Relaxed structures: Fm-3m Au(110) on Cc BiScO3(010)

8 cells of Au(110) on 1 of BiScO3(010), with [1-12] along [100]; the film is strained by +0.6% and −2.3% in the plane and +1.5% along its normal. The learned potential PET-MAD placed the film on the substrate, for up to three pairs of terminations. DFT then relaxed up to 6 Å on each side of the interface, with the rest of the substrate held and the rest of the film rigid, and the same atoms of each slab alone.

The interface (Au64Bi28O84Sc28), relaxed in r2SCAN+rVV10:
204
Lattice="9.8554 0 0 3.1643 9.5394 0 0 0 44.8" pbc="T T F"
O 7.744 7.409 6.531
O 2.59 7.514 6.581
O 6.696 0.191 6.865
O 5.26 9.184 6.895
O 3.398 2.335 7.327
Bi 4.428 7.354 7.419
Bi 7.872 9.281 7.378
O 6.529 4.521 7.579
Sc 11.245 8.618 7.719
Sc 7.896 6.057 7.906
Sc 1.803 1.287 7.978
Sc 4.739 3.571 8.045
Bi 7.828 2.641 8.122
O 9.546 0.689 8.22
Bi 11.278 4.926 8.243
O 10.018 6.947 8.317
O 9.033 4.473 8.722
O 5.853 2.31 9.122
O 3.651 4.884 9.057
O 1.302 2.957 9.238
O 3.156 7.679 9.311
O 7.553 7.339 9.472
O 2.153 0.262 9.69
O 10.587 9.199 9.737
Bi 9.796 0.09 10.281
O 8.321 2.323 10.285
O 11.109 5.437 10.364
Bi 9.661 7.333 10.429
Sc 9.81 3.663 10.693
Sc 3.261 6.061 10.73
Sc 6.537 1.275 10.785
Sc 6.406 8.463 10.816
Bi 3.117 2.504 11.06
O 4.633 0.48 11.172
Bi 6.526 4.78 11.158
O 5.16 6.797 11.208
O 1.119 2.531 11.997
O 6.078 2.873 12.041
O 3.684 4.45 11.986
O 8.568 4.82 11.964
O 2.702 7.301 12.418
O 7.661 7.643 12.374
O 5.266 9.22 12.429
O 6.986 0.05 12.451
Bi 4.948 0.025 13.305
O 3.53 2.054 13.256
O 6.171 5.288 13.258
Bi 4.718 7.301 13.321
Sc 4.845 3.665 13.626
Sc 8.108 6.053 13.647
Sc 1.598 1.283 13.664
Sc 11.355 8.434 13.684
Bi 8.063 2.531 13.989
Bi 1.602 4.795 14.006
O 9.517 0.518 14.052
O 10.04 6.824 14.055
O 6.047 2.531 14.893
O 1.151 2.873 14.937
O 8.611 4.45 14.882
O 3.641 4.82 14.86
O 2.059 0.05 15.347
O 7.629 7.301 15.314
O 2.733 7.643 15.27
O 10.193 9.22 15.325
Bi 0.02 0.025 16.201
O 8.457 2.054 16.151
O 11.099 5.288 16.154
Bi 9.646 7.301 16.217
Sc 9.773 3.665 16.522
Sc 3.18 6.053 16.543
Sc 6.526 1.283 16.56
Sc 6.427 8.434 16.58
O 4.589 0.518 16.948
Bi 3.136 2.531 16.885
Bi 6.53 4.795 16.902
O 5.112 6.824 16.951
O 1.119 2.531 17.789
O 6.078 2.873 17.832
O 3.684 4.45 17.777
O 8.568 4.82 17.755
O 6.986 0.05 18.242
O 2.702 7.301 18.209
O 7.661 7.643 18.165
O 5.266 9.22 18.221
O 3.53 2.054 19.047
O 6.171 5.288 19.05
Bi 4.948 0.025 19.096
Bi 4.718 7.301 19.113
Sc 4.845 3.665 19.418
Sc 8.108 6.053 19.438
Sc 1.598 1.283 19.455
Sc 11.355 8.434 19.476
O 9.517 0.518 19.844
Bi 8.063 2.531 19.781
Bi 1.602 4.795 19.797
O 10.04 6.824 19.846
O 6.047 2.531 20.684
O 1.151 2.873 20.728
O 8.611 4.45 20.673
O 3.641 4.82 20.651
O 2.71 7.646 21.037
O 7.623 7.308 21.119
O 10.195 9.23 21.141
O 2.096 0.101 21.198
O 8.473 2.031 21.914
O 11.093 5.268 21.939
Bi 0.024 0.041 21.971
Bi 9.642 7.312 22.021
Sc 9.762 3.634 22.283
Sc 3.19 6.078 22.292
Sc 6.56 1.283 22.425
Sc 6.48 8.429 22.434
Bi 3.185 2.469 22.577
Bi 6.527 4.841 22.7
O 4.63 0.536 22.762
O 4.95 7.093 22.815
O 1.115 2.325 23.384
O 3.662 4.434 23.442
O 6.064 2.955 23.541
O 8.563 4.814 23.523
O 7.792 7.617 23.965
O 7.044 0.097 24.144
O 2.515 7.026 24.074
O 5.702 9.229 24.31
O 3.461 2.119 24.764
O 6.085 5.429 24.756
Bi 4.711 0.117 24.969
Bi 11.422 4.906 25.046
Bi 4.62 7.41 25.002
Sc 1.461 1.333 25.139
Sc 4.78 3.774 25.139
Sc 8.16 5.987 25.185
Sc 11.303 8.365 25.196
O 3.197 9.408 25.301
O 10.124 6.635 25.606
Bi 7.992 2.321 25.818
O 10.7 3.007 26.086
O 3.399 4.998 26.11
O 5.878 2.434 26.163
O 8.13 4.357 26.387
Au 7.167 7.624 27.822
Au 7.536 0.439 27.945
Au 2.493 0.384 27.976
Au 12.109 7.591 28.105
Au 10.632 2.74 28.189
Au 3.87 5.214 28.21
Au 8.824 5.29 28.176
Au 5.636 2.835 28.267
Au 4.919 0.373 29.395
Au 4.773 7.605 29.407
Au 9.64 7.631 29.363
Au 9.88 0.381 29.482
Au 3.193 2.732 29.521
Au 8.146 2.79 29.499
Au 11.26 5.233 29.495
Au 6.37 5.279 29.485
Au 7.318 0.398 30.93
Au 7.234 7.592 30.932
Au 2.421 0.387 30.98
Au 5.662 2.812 30.985
Au 10.587 2.806 30.961
Au 3.926 5.187 30.96
Au 8.851 5.208 30.986
Au 12.151 7.578 30.988
Au 4.865 0.414 32.403
Au 9.776 0.417 32.414
Au 3.181 2.791 32.442
Au 8.114 2.79 32.423
Au 6.42 5.198 32.432
Au 11.351 5.186 32.428
Au 4.771 7.566 32.41
Au 9.682 7.581 32.41
Au 2.389 0.416 33.867
Au 7.317 0.416 33.867
Au 5.644 2.8 33.867
Au 10.572 2.8 33.867
Au 3.971 5.185 33.867
Au 8.899 5.185 33.867
Au 7.226 7.57 33.867
Au 12.154 7.57 33.867
Au 4.851 0.415 35.313
Au 9.778 0.415 35.313
Au 3.178 2.8 35.313
Au 8.105 2.8 35.313
Au 6.433 5.184 35.313
Au 11.36 5.184 35.313
Au 4.76 7.569 35.313
Au 9.688 7.569 35.313
Au 2.388 0.412 36.893
Au 7.316 0.412 36.893
Au 5.643 2.797 36.893
Au 10.571 2.797 36.893
Au 3.97 5.181 36.893
Au 8.898 5.181 36.893
Au 7.225 7.566 36.893
Au 12.153 7.566 36.893
Au 4.854 0.412 38.2
Au 9.781 0.412 38.2
Au 3.181 2.797 38.2
Au 8.109 2.797 38.2
Au 6.436 5.182 38.2
Au 11.364 5.182 38.2
Au 4.763 7.567 38.2
Au 9.691 7.567 38.2

The strained slab of Fm-3m Au(110) alone (Au64), relaxed in r2SCAN+rVV10:
64
Lattice="9.8554 0 0 3.1643 9.5394 0 0 0 24" pbc="T T F"
Au 2.371 0.379 7.036
Au 7.298 0.379 7.036
Au 5.626 2.764 7.036
Au 10.553 2.764 7.036
Au 3.953 5.149 7.036
Au 8.881 5.149 7.036
Au 7.208 7.534 7.036
Au 12.136 7.534 7.036
Au 4.835 0.379 8.315
Au 9.762 0.379 8.315
Au 3.162 2.764 8.315
Au 8.09 2.764 8.315
Au 6.417 5.149 8.315
Au 11.345 5.149 8.315
Au 4.744 7.533 8.315
Au 9.672 7.533 8.315
Au 2.371 0.379 9.885
Au 7.298 0.379 9.885
Au 5.625 2.764 9.885
Au 10.553 2.764 9.885
Au 3.953 5.149 9.885
Au 8.88 5.149 9.885
Au 7.208 7.534 9.885
Au 12.135 7.534 9.885
Au 4.835 0.379 11.306
Au 9.762 0.379 11.306
Au 3.162 2.764 11.306
Au 8.089 2.764 11.306
Au 6.417 5.149 11.306
Au 11.344 5.149 11.306
Au 4.744 7.533 11.306
Au 9.671 7.533 11.306
Au 2.37 0.379 12.751
Au 7.298 0.379 12.751
Au 5.625 2.763 12.751
Au 10.553 2.763 12.751
Au 3.952 5.148 12.751
Au 8.88 5.148 12.751
Au 7.207 7.533 12.751
Au 12.135 7.533 12.751
Au 4.832 0.378 14.198
Au 9.76 0.378 14.198
Au 3.159 2.762 14.198
Au 8.087 2.762 14.198
Au 6.414 5.147 14.198
Au 11.342 5.147 14.198
Au 4.741 7.532 14.198
Au 9.669 7.532 14.198
Au 2.369 0.375 15.777
Au 7.297 0.375 15.777
Au 5.624 2.76 15.777
Au 10.552 2.76 15.777
Au 3.952 5.144 15.777
Au 8.879 5.144 15.777
Au 7.207 7.529 15.777
Au 12.134 7.529 15.777
Au 4.835 0.375 17.084
Au 9.763 0.375 17.084
Au 3.163 2.76 17.084
Au 8.09 2.76 17.084
Au 6.417 5.145 17.084
Au 11.345 5.145 17.084
Au 4.745 7.53 17.084
Au 9.672 7.53 17.084
